Relaxed crystal structures

LaAuSb2 (P4/nmm), relaxed in PBE:
{"group": "P4/nmm", "origin": 2, "cell": {"a": 4.5, "c": 10.506}, "sites": [["La", "2c", 0.25, 0.25, 0.2535], ["Au", "2a", 0.75, 0.25, 0], ["Sb", "2b", 0.75, 0.25, 0.5], ["Sb", "2c", 0.25, 0.25, 0.828]]}

LiLaSb2 (P4/nmm), relaxed in PBE:
{"group": "P4/nmm", "origin": 2, "cell": {"a": 4.388, "c": 11.132}, "sites": [["La", "2c", 0.25, 0.25, 0.2626], ["Li", "2a", 0.75, 0.25, 0], ["Sb", "2b", 0.75, 0.25, 0.5], ["Sb", "2c", 0.25, 0.25, 0.8414]]}

LaAuAs2 (P4/nmm), relaxed in PBE:
{"group": "P4/nmm", "origin": 2, "cell": {"a": 4.163, "c": 10.486}, "sites": [["La", "2c", 0.25, 0.25, 0.265], ["Au", "2a", 0.75, 0.25, 0], ["As", "2b", 0.75, 0.25, 0.5], ["As", "2c", 0.25, 0.25, 0.8254]]}

LiBaTe2 (P4/nmm), relaxed in PBE:
{"group": "P4/nmm", "origin": 2, "cell": {"a": 4.73, "c": 11.509}, "sites": [["Ba", "2c", 0.25, 0.25, 0.2761], ["Li", "2a", 0.75, 0.25, 0], ["Te", "2b", 0.75, 0.25, 0.5], ["Te", "2c", 0.25, 0.25, 0.8624]]}

LiSrTe2 (P4/nmm), relaxed in PBE:
{"group": "P4/nmm", "origin": 2, "cell": {"a": 4.633, "c": 11.091}, "sites": [["Sr", "2c", 0.25, 0.25, 0.2812], ["Li", "2a", 0.75, 0.25, 0], ["Te", "2b", 0.75, 0.25, 0.5], ["Te", "2c", 0.25, 0.25, 0.8529]]}

YCuAs2 (P4/nmm), relaxed in PBE:
{"group": "P4/nmm", "origin": 2, "cell": {"a": 3.912, "c": 9.891}, "sites": [["Y", "2c", 0.25, 0.25, 0.2631], ["Cu", "2a", 0.75, 0.25, 0], ["As", "2b", 0.75, 0.25, 0.5], ["As", "2c", 0.25, 0.25, 0.8399]]}

LiYAs2 (P4/nmm), relaxed in PBE:
{"group": "P4/nmm", "origin": 2, "cell": {"a": 3.888, "c": 10.461}, "sites": [["Y", "2c", 0.25, 0.25, 0.2722], ["Li", "2a", 0.75, 0.25, 0], ["As", "2b", 0.75, 0.25, 0.5], ["As", "2c", 0.25, 0.25, 0.8348]]}

LiLaSnTe (P4/nmm), relaxed in PBE:
{"group": "P4/nmm", "origin": 2, "cell": {"a": 4.372, "c": 11.393}, "sites": [["La", "2c", 0.25, 0.25, 0.2763], ["Li", "2a", 0.75, 0.25, 0], ["Sn", "2b", 0.75, 0.25, 0.5], ["Te", "2c", 0.25, 0.25, 0.8451]]}

LiNdAs2 (P4/nmm), relaxed in PBE:
{"group": "P4/nmm", "origin": 2, "cell": {"a": 3.974, "c": 10.701}, "sites": [["Nd", "2c", 0.25, 0.25, 0.2692], ["Li", "2a", 0.75, 0.25, 0], ["As", "2b", 0.75, 0.25, 0.5], ["As", "2c", 0.25, 0.25, 0.8414]]}

LiLaAs2 (P4/nmm), relaxed in PBE:
{"group": "P4/nmm", "origin": 2, "cell": {"a": 4.029, "c": 10.874}, "sites": [["La", "2c", 0.25, 0.25, 0.2665], ["Li", "2a", 0.75, 0.25, 0], ["As", "2b", 0.75, 0.25, 0.5], ["As", "2c", 0.25, 0.25, 0.8457]]}

LiLaSbAs (P4/nmm), relaxed in PBE:
{"group": "P4/nmm", "origin": 2, "cell": {"a": 4.236, "c": 10.765}, "sites": [["La", "2c", 0.25, 0.25, 0.248], ["Li", "2a", 0.75, 0.25, 0], ["Sb", "2b", 0.75, 0.25, 0.5], ["As", "2c", 0.25, 0.25, 0.8504]]}

LiHoAs2 (P4/nmm), relaxed in PBE:
{"group": "P4/nmm", "origin": 2, "cell": {"a": 3.874, "c": 10.412}, "sites": [["Ho", "2c", 0.25, 0.25, 0.2729], ["Li", "2a", 0.75, 0.25, 0], ["As", "2b", 0.75, 0.25, 0.5], ["As", "2c", 0.25, 0.25, 0.8335]]}
